Relaxed point defects in SSe3Zn4 (I-42m)

Each is one defect in a periodic cell, named by the atoms that it adds and removes. Nearby atoms may have rearranged, and its site needn't be the most stable one. Unless it was free, the lattice is the bulk crystal's, which may come from another functional.

S in place of one Zn atom (S7Se18Zn23, charge +1, atomic moments summing to 0.7 μB), relaxed in r2SCAN+rVV10:
48
Lattice="2.786 -8.358 -5.5691 2.786 8.358 -5.5691 8.358 -2.786 5.5691" pbc="T T T"
Se 5.561 -2.809 -8.374
Se 8.458 -0.053 -8.284
Zn 4.048 -4.096 -6.985
Zn 6.942 -1.471 -6.916
Zn 4.095 1.372 -6.91
Se 5.656 -5.461 -5.612
S 8.377 -2.756 -5.602
Se 5.58 0.008 -5.564
S 8.349 2.781 -5.568
Se 5.525 5.56 -5.57
Zn 12.561 -4.156 -4.256
Zn 7.1 -4.054 -4.171
Zn 4.133 -1.422 -4.206
Zn 9.709 -1.424 -4.211
Zn 7.017 1.443 -4.194
Zn 4.122 4.093 -4.217
S 4.415 -6.711 -3.965
Se 8.362 -5.579 -2.784
Se 5.575 -2.775 -2.79
Se 11.142 -2.798 -2.813
Se 2.755 -0.014 -2.789
Se 8.359 -0.003 -2.789
Se 5.546 2.767 -2.775
Se 11.14 2.75 -2.806
Se 8.318 5.555 -2.819
Se 2.749 -5.467 -2.732
Zn 9.794 -9.869 -1.39
Zn 9.788 -4.202 -1.371
Zn 1.305 -1.362 -1.369
Zn 6.933 -1.345 -1.358
Zn 4.24 1.265 -1.399
Zn 9.786 1.341 -1.359
Zn 6.908 4.209 -1.368
Zn 6.977 -6.889 -1.287
Zn 4.265 -4.162 -1.299
S 11.057 5.469 -0.082
Se 8.389 -8.396 -0.013
S 11.149 -5.545 -0.014
Se 8.35 -2.79 -0.002
S 5.57 -0.011 -0.006
S 11.147 -0.014 -0.027
Se 8.324 2.756 -0.011
Zn 9.757 -6.877 1.262
Zn 4.237 -1.401 1.269
Zn 9.8 -1.351 1.332
Zn 6.924 -4.23 1.355
Zn 6.918 1.329 1.36
Se 8.348 -0.034 2.775

Se in place of one Zn atom (S6Se19Zn23, charge +2), loosely relaxed in r2SCAN+rVV10:
48
Lattice="2.786 -8.358 -5.5691 2.786 8.358 -5.5691 8.358 -2.786 5.5691" pbc="T T T"
Se 5.592 -2.807 -8.358
Se 8.436 -0.047 -8.282
Zn 4.054 -4.083 -6.981
Zn 6.936 -1.478 -6.857
Zn 4.09 1.371 -6.895
Se 5.649 -5.48 -5.613
S 2.793 -2.759 -5.579
S 8.37 -2.778 -5.582
Se 5.578 0.022 -5.552
Se 11.138 -0.021 -5.574
Se 5.551 5.555 -5.561
S 8.362 2.778 -5.55
Se 4.139 -7.001 -4.209
Zn 12.526 -4.202 -4.176
Zn 4.133 -1.419 -4.21
Zn 9.693 -1.431 -4.199
Zn 7.02 1.446 -4.183
Zn 4.129 4.087 -4.219
Zn 7.088 -4.051 -4.126
Se 8.387 -5.572 -2.792
Se 5.573 -2.755 -2.784
Se 11.14 -2.788 -2.804
Se 2.777 0.011 -2.79
Se 8.361 0.003 -2.786
Se 5.556 2.78 -2.776
Se 11.14 2.763 -2.79
Se 8.332 5.561 -2.791
Se 2.753 -5.474 -2.733
Zn 9.746 -9.753 -1.435
Zn 9.789 -4.199 -1.356
Zn 1.39 -1.394 -1.415
Zn 6.948 -1.34 -1.352
Zn 4.277 1.273 -1.397
Zn 9.788 1.333 -1.359
Zn 6.903 4.21 -1.362
Zn 6.99 -6.836 -1.297
Zn 4.323 -4.159 -1.287
S 11.037 5.466 -0.104
Se 8.352 -2.79 0.006
S 5.589 -0.006 -0.001
S 11.153 -0.006 -0.028
Se 8.348 2.777 -0.02
Zn 9.745 -6.86 1.257
Zn 4.277 -1.395 1.277
Zn 9.807 -1.352 1.317
Zn 6.935 1.342 1.344
Zn 6.927 -4.217 1.36
Se 8.372 -0.013 2.76

Zn in place of one S atom (S5Se18Zn25, charge +4), relaxed in r2SCAN+rVV10:
48
Lattice="2.786 -8.358 -5.5691 2.786 8.358 -5.5691 8.358 -2.786 5.5691" pbc="T T T"
Se 5.665 -2.783 -8.289
Se 8.424 -0.018 -8.272
Se 5.553 2.828 -8.275
Zn 4.179 -4.068 -6.848
Zn 7.005 -1.379 -6.838
Zn 4.187 1.409 -6.841
Se 5.614 -5.547 -5.574
S 2.837 -2.701 -5.566
S 8.336 -2.726 -5.504
Se 5.62 0.041 -5.515
Se 11.124 0.044 -5.49
S 2.838 2.743 -5.505
Se 5.575 5.529 -5.483
Zn 7.014 -4.097 -4.189
Zn 4.204 -1.389 -4.193
Zn 9.681 -1.437 -4.168
Zn 7.043 1.474 -4.192
Zn 4.115 4.085 -4.154
Zn 4.516 -6.637 -3.812
Zn 12.278 -4.444 -3.762
Se 8.385 -5.519 -2.766
Se 5.567 -2.777 -2.771
Se 8.354 0.015 -2.779
Se 2.831 0.064 -2.778
Se 11.151 2.716 -2.83
Se 5.589 2.783 -2.767
Se 8.306 5.589 -2.815
Se 11.147 -2.702 -2.734
Zn 9.453 -9.345 -1.694
Zn 1.786 -1.708 -1.705
Zn 9.548 3.963 -1.638
Zn 6.922 -1.355 -1.393
Zn 6.966 -6.847 -1.325
Zn 4.266 -4.179 -1.325
Zn 9.808 -4.185 -1.331
Zn 9.848 1.116 -1.313
Zn 4.27 1.367 -1.329
Zn 6.701 4.28 -1.305
S 5.565 -5.57 -0.01
Se 8.387 -2.726 -0.02
S 5.619 0.011 -0.02
Se 8.358 2.782 0.022
Zn 6.952 -4.184 1.131
Zn 10.051 -7.046 1.161
Zn 4.067 -1.138 1.157
Zn 9.798 -1.367 1.355
Zn 6.796 1.258 1.487
Se 8.447 0.068 2.788

Zn in place of one S atom (S5Se18Zn25, charge -2), relaxed in r2SCAN+rVV10:
48
Lattice="2.786 -8.358 -5.5691 2.786 8.358 -5.5691 8.358 -2.786 5.5691" pbc="T T T"
Zn 5.601 -0.015 -10.752
Se 5.482 -2.788 -8.315
Se 8.507 -0.018 -8.192
Zn 7.015 -1.476 -6.963
Zn 4.149 -4.194 -6.879
Zn 4.158 1.453 -6.944
S 8.408 -2.762 -5.55
Se 5.6 -0.014 -5.589
Se 5.705 -5.505 -5.517
S 2.784 -2.835 -5.528
Zn 4.181 -1.475 -4.256
Zn 4.083 4.272 -4.263
Zn 4.368 -7.059 -4.17
Zn 7.099 -4.09 -4.16
Zn 12.339 -4.07 -4.223
Zn 9.795 -1.41 -4.22
Zn 6.996 1.471 -4.234
Se 2.884 0.076 -2.936
Se 5.529 2.848 -2.866
Se 8.233 5.522 -2.926
Se 5.57 -2.795 -2.75
Se 8.365 0.034 -2.813
Se 2.891 -5.579 -2.715
Se 8.368 -5.593 -2.708
Se 11.004 -2.782 -2.609
Zn 0.993 -0.799 -1.678
Zn 6.918 -1.32 -1.371
Zn 4.226 1.399 -1.394
Zn 9.785 1.426 -1.371
Zn 6.898 4.216 -1.371
Zn 4.116 -4.122 -1.253
Zn 7.101 -7.041 -1.19
Zn 9.728 -4.243 -1.212
S 5.567 -5.61 -0.059
Se 2.556 -2.577 -0.135
S 11.154 0.063 -0.056
Se 8.612 -8.582 -0.03
S 5.508 -0.016 -0.037
Se 8.216 2.703 0.001
Se 8.281 -2.752 0.072
Zn 6.855 -4.306 1.342
Zn 4.082 -1.345 1.271
Zn 9.81 -1.243 1.308
Zn 9.835 -7.047 1.394
Zn 6.841 1.282 1.373
Se 8.375 -5.602 2.704
Se 8.336 -0.005 2.783
Zn 7.346 -2.028 3.928

Zn in place of one S atom (S5Se18Zn25, charge -4), relaxed in r2SCAN+rVV10:
48
Lattice="2.786 -8.358 -5.5691 2.786 8.358 -5.5691 8.358 -2.786 5.5691" pbc="T T T"
Se 5.614 -2.866 -8.211
Zn 7.145 -1.446 -6.954
Zn 4.186 -4.276 -6.878
Zn 4.153 1.539 -6.921
Se 5.594 5.455 -5.655
S 2.793 -2.866 -5.578
Se 5.626 -0.004 -5.597
Se 11.059 0.043 -5.577
S 8.352 2.774 -5.567
Se 5.551 -5.689 -5.472
S 8.442 -2.775 -5.543
Zn 3.463 -7.65 -4.947
Zn 7.036 -4.184 -4.318
Zn 4.176 -1.481 -4.299
Zn 9.774 -1.434 -4.166
Zn 7.016 1.444 -4.2
Zn 4.126 4.185 -4.22
Zn 13.059 -3.673 -3.867
Se 5.46 -8.298 -2.862
Se 2.845 -5.693 -2.867
Se 2.882 0.02 -2.925
Se 8.327 -5.606 -2.774
Se 5.588 -2.83 -2.826
Se 5.603 2.832 -2.788
Se 8.355 0.006 -2.747
Se 11.066 -2.778 -2.609
Zn 6.825 -7 -1.395
Zn 4.181 -4.336 -1.427
Zn 6.88 -1.365 -1.359
Zn 4.192 1.417 -1.389
Zn 9.784 1.485 -1.358
Zn 7.042 4.289 -1.388
Zn 9.74 -4.294 -1.291
Zn 10.144 -9.63 -1.04
Zn 1.552 -0.954 -1.024
Zn 10.359 4.758 -0.663
S 5.465 -0.052 -0.062
Se 8.295 -2.804 0.035
S 11.111 0.053 0.001
Se 8.325 2.831 0.06
Zn 6.828 1.349 1.217
Zn 4.058 -1.383 1.348
Zn 9.767 -1.324 1.35
Zn 9.771 -7.01 1.414
Zn 6.839 -4.241 1.441
Se 8.409 -5.552 2.745
Se 5.559 -2.647 2.735
Se 8.329 0.091 2.676

Zn in place of one S atom (S5Se18Zn25, charge +3, atomic moments summing to 0.5 μB), relaxed in r2SCAN+rVV10:
48
Lattice="2.786 -8.358 -5.5691 2.786 8.358 -5.5691 8.358 -2.786 5.5691" pbc="T T T"
Se 5.619 -2.798 -8.334
Se 8.394 -0.033 -8.307
Se 5.531 2.825 -8.293
Zn 4.151 -4.088 -6.867
Zn 6.977 -1.41 -6.88
Zn 4.154 1.402 -6.875
Se 5.619 -5.542 -5.583
S 8.344 -2.754 -5.561
S 2.807 -2.73 -5.57
S 2.798 2.758 -5.557
S 8.352 2.758 -5.596
Se 5.589 0.017 -5.535
Se 11.141 0.016 -5.507
Se 5.577 5.545 -5.497
Zn 7.031 -4.09 -4.196
Zn 4.165 -1.415 -4.196
Zn 9.664 -1.441 -4.201
Zn 7.032 1.451 -4.203
Zn 4.111 4.08 -4.194
Zn 12.341 -4.36 -3.911
Zn 4.493 -6.638 -3.839
Se 8.376 -5.546 -2.782
Se 5.56 -2.785 -2.776
Se 11.124 -2.73 -2.766
Se 2.802 0.046 -2.778
Se 8.337 -0.013 -2.79
Se 11.092 2.749 -2.808
Se 5.572 2.772 -2.789
Se 8.329 5.528 -2.819
Zn 9.578 -9.519 -1.581
Zn 1.635 -1.598 -1.586
Zn 6.914 -1.365 -1.375
Zn 9.802 1.201 -1.358
Zn 6.781 4.245 -1.352
Zn 6.96 -6.902 -1.35
Zn 4.25 -4.202 -1.33
Zn 9.791 -4.204 -1.346
Zn 4.265 1.346 -1.338
Zn 10.038 4.47 -1.161
Se 8.371 2.798 -0.061
Se 8.361 -2.768 -0.007
S 5.613 0.01 -0.01
Zn 6.921 -4.232 1.211
Zn 9.922 -6.945 1.263
Zn 9.789 -1.364 1.331
Zn 4.178 -1.234 1.257
Zn 6.86 1.302 1.435
Se 8.423 0.038 2.784

Zn in place of one S atom (S5Se18Zn25, charge -1, atomic moments summing to 0.6 μB), relaxed in r2SCAN+rVV10:
48
Lattice="2.786 -8.358 -5.5691 2.786 8.358 -5.5691 8.358 -2.786 5.5691" pbc="T T T"
Zn 5.596 0.004 -10.838
Se 5.567 -2.862 -8.231
Se 8.459 -0.041 -8.209
Se 5.6 2.859 -8.243
Zn 7.041 -1.483 -6.884
Zn 4.157 1.454 -6.907
Zn 4.131 -4.23 -6.845
S 2.783 -2.827 -5.551
Se 5.594 -0.011 -5.565
S 2.816 2.863 -5.613
Se 5.603 -5.6 -5.472
S 8.395 -2.811 -5.514
Zn 4.144 4.248 -4.254
Zn 7.029 -4.137 -4.159
Zn 4.154 -1.467 -4.242
Zn 9.798 -1.434 -4.232
Zn 7.003 1.465 -4.214
Zn 4.211 -7.013 -3.97
Zn 12.528 -4.161 -4.005
Se 2.835 0.052 -2.893
Se 5.559 -2.779 -2.755
Se 8.387 0.018 -2.82
Se 5.553 2.833 -2.815
Se 8.358 -5.602 -2.726
Se 11.067 -2.779 -2.641
Zn 0.903 -0.933 -1.775
Zn 6.933 -1.319 -1.385
Zn 4.201 1.388 -1.376
Zn 9.783 1.405 -1.369
Zn 6.932 4.238 -1.357
Zn 9.743 -4.245 -1.266
Zn 7.059 -7.034 -1.227
Zn 4.13 -4.077 -1.248
Se 8.593 -8.606 -0.081
S 5.533 -5.609 -0.076
Se 2.538 -2.542 -0.129
Se 8.308 -2.76 0.042
S 5.548 0.013 -0.047
Se 8.344 2.805 0.025
Zn 4.101 -1.308 1.245
Zn 9.81 -7.041 1.313
Zn 6.816 -4.276 1.295
Zn 9.846 -1.263 1.284
Zn 6.878 1.361 1.319
Se 8.31 -5.643 2.627
Se 5.455 -2.797 2.636
Se 8.374 0.042 2.708
Zn 7.391 -1.903 3.811

Zn in place of one S atom (S5Se18Zn25, charge -3, atomic moments summing to 0.5 μB), loosely relaxed in r2SCAN+rVV10:
48
Lattice="2.786 -8.358 -5.5691 2.786 8.358 -5.5691 8.358 -2.786 5.5691" pbc="T T T"
Se 8.332 -0.035 -8.356
Se 5.6 -2.906 -8.175
Zn 7.12 -1.499 -6.904
Zn 4.135 1.53 -6.938
Zn 4.134 -4.285 -6.834
Se 5.614 -0.006 -5.618
S 8.342 2.756 -5.585
Se 5.517 -5.708 -5.459
S 8.428 -2.815 -5.513
Zn 3.732 -7.818 -4.516
Zn 7.002 -4.206 -4.28
Zn 4.184 -1.483 -4.301
Zn 9.755 -1.426 -4.183
Zn 6.994 1.436 -4.213
Zn 4.118 4.193 -4.231
Zn 12.938 -3.787 -3.805
Se 2.921 0.073 -2.963
Se 2.825 -5.712 -2.916
Se 8.335 -5.618 -2.772
Se 5.576 -2.825 -2.818
Se 8.363 0.029 -2.764
Se 5.608 2.853 -2.801
Se 11.039 -2.777 -2.612
Zn 9.774 -9.807 -1.466
Zn 4.184 -4.355 -1.454
Zn 6.877 -6.983 -1.351
Zn 6.889 -1.347 -1.379
Zn 4.206 1.458 -1.396
Zn 9.792 1.492 -1.37
Zn 7.03 4.275 -1.366
Zn 9.725 -4.288 -1.28
Zn 1.715 -0.735 -0.997
Zn 10.565 4.99 -0.496
Se 2.742 -2.905 -0.176
S 5.499 -0.001 -0.078
Se 8.338 -8.351 -0.011
S 11.127 -5.635 0.016
Se 8.288 -2.789 0.026
S 11.113 0.059 -0.02
Se 8.401 2.889 0.075
Zn 4.037 -1.374 1.192
Zn 6.892 1.387 1.222
Zn 9.771 -1.316 1.319
Zn 9.732 -6.948 1.445
Zn 6.862 -4.267 1.404
Se 5.431 -2.717 2.592
Se 8.316 0.056 2.695
Se 8.401 -5.466 2.809

Zn in place of one Se atom (S6Se17Zn25, charge +4), relaxed in r2SCAN+rVV10:
48
Lattice="2.786 -8.358 -5.5691 2.786 8.358 -5.5691 8.358 -2.786 5.5691" pbc="T T T"
Se 5.609 -2.827 -8.373
Zn 7.424 -1.763 -7.226
Zn 3.945 -1.656 -7.19
Zn 3.845 1.848 -7.229
Zn 4.185 -4.403 -6.886
Se 5.632 -5.623 -5.499
S 8.381 -2.836 -5.513
S 2.772 2.825 -5.529
Zn 12.64 -4.095 -4.418
Zn 9.559 -1.234 -4.413
Zn 4.376 4.005 -4.415
Zn 4.141 -7.027 -4.199
Zn 6.996 -4.153 -4.173
Zn 7.371 1.788 -3.867
Zn 3.804 -1.764 -3.807
Se 8.35 -5.582 -2.779
Se 5.631 -2.761 -2.756
Se 11.137 -2.763 -2.79
Se 2.806 0.076 -2.776
Se 8.349 5.584 -2.766
Se 5.591 -8.301 -2.737
Se 2.891 -5.523 -2.742
Se 8.409 -0.002 -2.736
Se 5.563 2.8 -2.74
Zn 9.814 -9.822 -1.39
Zn 1.376 -1.301 -1.354
Zn 6.953 -6.891 -1.303
Zn 9.533 -4.157 -1.316
Zn 4.279 -4.14 -1.262
Zn 6.886 -1.271 -1.316
Zn 4.268 1.315 -1.31
Zn 9.834 1.427 -1.331
Zn 6.976 4.23 -1.333
Se 8.411 -8.35 -0.019
S 11.141 -5.566 -0.023
S 5.62 -5.531 0.009
Se 2.829 -2.687 0.021
S 5.597 0.036 0.039
S 0.055 0.055 -0.028
Se 8.367 2.787 0.02
Se 8.312 -2.691 0.051
Zn 6.933 -4.168 1.381
Zn 4.281 -1.281 1.399
Zn 9.78 -1.328 1.376
Zn 6.93 1.372 1.373
Zn 9.692 -7.023 1.494
Se 8.381 -5.518 2.796
Se 8.34 0.001 2.774

Zn in place of one Se atom (S6Se17Zn25, charge -2), relaxed in r2SCAN+rVV10:
48
Lattice="2.786 -8.358 -5.5691 2.786 8.358 -5.5691 8.358 -2.786 5.5691" pbc="T T T"
Se 5.645 -2.637 -8.171
Zn 4.13 -4.089 -6.973
Zn 7.418 -1.074 -6.359
Zn 4.482 1.78 -6.338
Zn 5.262 -0.372 -5.736
Se 5.539 -5.614 -5.626
Se 11.019 -0.103 -5.591
Se 5.542 5.512 -5.568
S 8.494 -2.944 -5.512
Zn 6.813 1.296 -5.106
Zn 3.909 -1.582 -4.361
Zn 6.945 -4.144 -4.264
Zn 4.099 -7.035 -4.238
Zn 12.564 -4.143 -4.087
Zn 9.72 -1.564 -4.055
Zn 4.05 4.194 -4.047
Se 5.607 -8.384 -2.869
Se 8.368 -5.56 -2.857
Se 5.517 -2.764 -2.858
Se 8.262 0.047 -2.941
Se 5.607 2.676 -2.931
Se 2.76 -5.567 -2.826
Se 2.722 -0.069 -2.782
Se 11.095 2.752 -2.793
Se 8.338 5.531 -2.822
Se 11.291 -2.694 -2.607
Zn 6.947 -6.925 -1.457
Zn 6.934 -1.321 -1.468
Zn 4.236 1.344 -1.454
Zn 9.754 -9.829 -1.355
Zn 4.237 -4.211 -1.436
Zn 9.834 -4.203 -1.429
Zn 9.671 1.298 -1.423
Zn 6.888 4.086 -1.438
Zn 1.305 -1.393 -1.332
S 10.92 -5.759 -0.067
S 5.663 -5.515 -0.128
Se 8.352 -2.776 -0.063
S 5.575 -0.02 -0.063
Se 8.373 2.791 0.023
S 11.09 5.529 0.001
S 11.02 0.145 0.091
Zn 9.653 -7.046 1.337
Zn 6.943 -4.221 1.315
Zn 4.234 -1.374 1.278
Zn 9.788 -1.375 1.345
Zn 6.913 1.324 1.308
Se 8.323 -0.029 2.78

Zn in place of one Se atom (S6Se17Zn25, charge -4), relaxed in r2SCAN+rVV10:
48
Lattice="2.786 -8.358 -5.5691 2.786 8.358 -5.5691 8.358 -2.786 5.5691" pbc="T T T"
Se 5.619 -2.762 -8.353
Zn 4.117 -4.031 -6.937
Zn 7.243 -0.991 -6.427
Zn 4.89 -0.69 -6.404
Zn 4.559 1.661 -6.435
Se 5.538 -5.546 -5.565
S 8.396 -2.89 -5.59
S 13.873 -2.808 -5.559
Se 11.051 -0.049 -5.601
S 8.36 2.702 -5.558
Se 5.562 5.5 -5.57
Zn 6.269 0.725 -4.896
Zn 4.1 -7.01 -4.201
Zn 6.979 -4.091 -4.213
Zn 9.593 -1.479 -4.155
Zn 12.524 -4.162 -4.149
Zn 4.608 -0.957 -4.061
Zn 4.094 4.062 -4.124
Se 5.644 -8.366 -2.898
Se 2.753 -5.5 -2.877
Se 8.252 0.074 -2.868
Se 5.633 2.673 -2.869
Se 8.381 -5.554 -2.819
Se 11.163 -2.683 -2.8
Se 11.116 2.749 -2.8
Se 8.357 5.529 -2.826
Se 5.584 -2.829 -2.689
Se 2.716 -0.014 -2.659
Zn 9.742 -9.816 -1.358
Zn 6.896 -6.882 -1.402
Zn 9.881 -4.185 -1.413
Zn 7.034 -1.357 -1.396
Zn 9.719 1.26 -1.413
Zn 4.227 1.422 -1.382
Zn 6.849 4.134 -1.423
Zn 4.268 -4.337 -1.343
Zn 1.295 -1.41 -1.315
S 5.609 -0.011 -0.053
S 11.093 -5.556 -0.012
Se 8.413 -2.792 0.025
S 11.05 0.05 0.028
Se 8.358 2.78 -0.017
Zn 9.752 -6.915 1.225
Zn 6.91 -4.289 1.264
Zn 4.256 -1.372 1.269
Zn 6.925 1.341 1.327
Zn 9.84 -1.357 1.401
Se 8.335 -0.005 2.804

Zn in place of one Se atom (S6Se17Zn25, charge +1, atomic moments summing to 0.5 μB), relaxed in r2SCAN+rVV10:
48
Lattice="2.786 -8.358 -5.5691 2.786 8.358 -5.5691 8.358 -2.786 5.5691" pbc="T T T"
Se 5.584 -2.757 -8.35
Zn 4.128 -4.104 -6.973
Zn 7.023 -1.426 -6.927
Zn 4.107 1.381 -6.682
Se 11.079 -0.045 -5.664
Se 5.584 -5.52 -5.61
S 8.36 -2.77 -5.561
Se 5.612 -0.034 -5.488
S 8.419 2.737 -5.491
S 2.769 2.812 -5.523
Se 5.532 5.616 -5.5
Zn 4.12 -7.027 -4.465
Zn 7.005 -4.103 -4.196
Zn 12.606 -4.128 -4.217
Zn 4.116 -1.476 -4.162
Zn 9.7 -1.424 -4.195
Zn 4.13 4.136 -4.168
Zn 7.043 1.43 -4.148
Se 5.461 -8.237 -2.81
Zn 2.835 -5.52 -2.787
Se 8.395 -5.532 -2.813
Se 11.248 -2.685 -2.784
Se 2.775 -0.002 -2.784
Se 11.242 2.645 -2.825
Se 5.575 2.785 -2.769
Se 5.473 -2.893 -2.724
Se 8.339 -0.051 -2.731
Zn 9.773 -9.814 -1.428
Zn 6.918 -6.861 -1.413
Zn 9.829 -4.16 -1.399
Zn 1.35 -1.397 -1.408
Zn 4.227 1.334 -1.364
Zn 9.786 1.336 -1.359
Zn 6.921 4.239 -1.35
Zn 6.867 -1.411 -1.327
Zn 4.204 -4.258 -1.095
S 11.165 -5.537 -0.053
Se 8.369 -2.804 0.009
S 5.553 -0.007 0.004
Se 8.376 2.806 -0.004
Zn 9.787 -6.969 1.098
Zn 6.926 1.353 1.321
Zn 6.992 -4.258 1.395
Zn 4.193 -1.282 1.396
Zn 9.767 -1.347 1.375
Se 5.555 -2.803 2.741
Se 8.342 0.016 2.775
S 8.321 -2.829 5.472

Zn in place of one Se atom (S6Se17Zn25, charge +3, atomic moments summing to 0.5 μB), relaxed in r2SCAN+rVV10:
48
Lattice="2.786 -8.358 -5.5691 2.786 8.358 -5.5691 8.358 -2.786 5.5691" pbc="T T T"
Se 5.536 -2.794 -8.326
Se 8.354 0.037 -8.317
Zn 7.316 -1.695 -7.129
Zn 3.914 1.732 -7.134
Zn 4.117 -4.294 -6.913
Zn 4.423 -1.159 -6.679
Se 5.579 -5.613 -5.557
S 8.383 -2.831 -5.507
S 2.772 2.823 -5.53
Zn 12.609 -4.135 -4.344
Zn 9.666 -1.336 -4.3
Zn 4.255 4.109 -4.307
Zn 4.131 -7.043 -4.23
Zn 6.98 -4.182 -4.211
Zn 3.923 -1.645 -3.985
Zn 7.339 1.788 -3.907
Se 2.854 -5.559 -2.766
Se 8.338 -5.592 -2.799
Se 5.608 -2.773 -2.793
Se 11.163 -2.824 -2.775
Se 2.801 0.047 -2.802
Se 8.378 -0.005 -2.764
Se 5.54 2.798 -2.754
Se 8.349 5.572 -2.78
Zn 9.801 -9.823 -1.378
Zn 9.639 -4.217 -1.358
Zn 1.355 -1.323 -1.374
Zn 9.818 1.4 -1.352
Zn 6.951 -6.918 -1.324
Zn 4.237 -4.159 -1.313
Zn 6.882 -1.303 -1.33
Zn 4.249 1.309 -1.315
Zn 6.954 4.225 -1.343
S 11.131 -5.577 -0.07
Se 8.4 -8.36 -0.006
S 5.607 -5.532 -0.027
Se 2.801 -2.719 0.006
Se 8.339 -2.741 -0.008
S 0.019 0.012 -0.024
S 5.58 0.01 0.031
Se 8.351 2.773 0.005
Zn 6.936 -4.171 1.347
Zn 9.769 -1.349 1.347
Zn 9.753 -6.964 1.421
Zn 4.248 -1.316 1.388
Zn 6.925 1.349 1.37
Se 8.368 -5.539 2.771
Se 8.338 -0.026 2.764

Zn in place of one Se atom (S6Se17Zn25, charge -1, atomic moments summing to 0.6 μB), relaxed in r2SCAN+rVV10:
48
Lattice="2.786 -8.358 -5.5691 2.786 8.358 -5.5691 8.358 -2.786 5.5691" pbc="T T T"
Se 5.508 2.725 -8.318
Se 5.689 -2.632 -8.145
Zn 4.135 -4.089 -6.974
Zn 3.999 1.515 -6.705
Zn 7.319 -1.092 -6.499
Se 5.542 -5.602 -5.63
S 8.415 -2.917 -5.6
Zn 5.333 -0.077 -5.575
Se 11.052 -0.062 -5.585
Se 5.541 5.545 -5.56
Zn 7.315 1.051 -4.785
Zn 3.915 -1.495 -4.375
Zn 6.933 -4.129 -4.263
Zn 4.091 -7.004 -4.232
Zn 9.693 -1.563 -4.186
Zn 12.634 -4.17 -4.12
Zn 4.133 4.181 -4.052
Se 5.653 2.599 -2.995
Se 5.602 -8.344 -2.855
Se 8.363 -5.543 -2.87
Se 5.47 -2.778 -2.868
Se 2.713 -0.041 -2.782
Se 8.365 -0.034 -2.813
Se 11.113 2.764 -2.796
Se 8.341 5.541 -2.821
Se 11.174 -2.778 -2.736
Zn 6.968 -6.898 -1.457
Zn 4.238 1.354 -1.465
Zn 6.883 4.075 -1.491
Zn 9.754 -9.824 -1.355
Zn 4.183 -4.232 -1.401
Zn 9.774 -4.225 -1.388
Zn 6.864 -1.376 -1.444
Zn 9.724 1.366 -1.367
Zn 1.307 -1.375 -1.337
S 10.969 -5.718 -0.051
S 5.665 -5.512 -0.115
S 5.559 -0.012 -0.063
Se 8.347 -2.757 -0.04
Se 8.358 2.814 0.026
S 11.103 5.548 0.004
S 11.041 0.151 0.11
Zn 6.945 -4.217 1.323
Zn 4.228 -1.36 1.299
Zn 6.903 1.329 1.301
Zn 9.714 -7.036 1.373
Zn 9.765 -1.336 1.371
Se 8.307 0.001 2.787

Zn in place of one Se atom (S6Se17Zn25, charge -3, atomic moments summing to 0.5 μB), loosely relaxed in r2SCAN+rVV10:
48
Lattice="2.786 -8.358 -5.5691 2.786 8.358 -5.5691 8.358 -2.786 5.5691" pbc="T T T"
Se 5.643 -2.663 -8.208
Zn 4.128 -4.072 -6.97
Zn 7.414 -0.988 -6.364
Zn 4.546 1.759 -6.403
Zn 5.18 -0.451 -5.987
Se 5.541 -5.594 -5.611
Se 11.01 -0.095 -5.601
Se 5.542 5.5 -5.566
S 8.451 -2.919 -5.542
Zn 6.692 1.16 -5.05
Zn 4.044 -1.483 -4.303
Zn 4.094 -7.029 -4.234
Zn 6.959 -4.129 -4.248
Zn 12.554 -4.143 -4.084
Zn 9.66 -1.549 -4.065
Zn 4.051 4.151 -4.046
Se 5.639 -8.366 -2.907
Se 2.76 -5.52 -2.882
Se 8.246 0.06 -2.902
Se 5.62 2.665 -2.907
Se 8.388 -5.546 -2.834
Se 5.539 -2.794 -2.793
Se 11.084 2.746 -2.786
Se 8.33 5.527 -2.826
Se 11.257 -2.667 -2.659
Se 2.721 -0.064 -2.732
Zn 9.736 -9.827 -1.362
Zn 6.933 -6.904 -1.449
Zn 4.236 -4.259 -1.406
Zn 9.87 -4.178 -1.411
Zn 6.964 -1.335 -1.441
Zn 9.68 1.259 -1.399
Zn 4.241 1.364 -1.43
Zn 6.864 4.091 -1.427
Zn 1.292 -1.406 -1.318
S 5.62 -5.573 -0.083
S 5.597 -0.013 -0.054
S 10.969 -5.701 -0.039
Se 8.367 -2.783 -0.025
Se 8.379 2.795 0.02
S 11.076 5.536 0.002
S 11.053 0.1 0.072
Zn 9.653 -7 1.287
Zn 6.914 -4.249 1.304
Zn 4.242 -1.375 1.257
Zn 6.926 1.337 1.318
Zn 9.822 -1.377 1.36
Se 8.328 -0.03 2.785
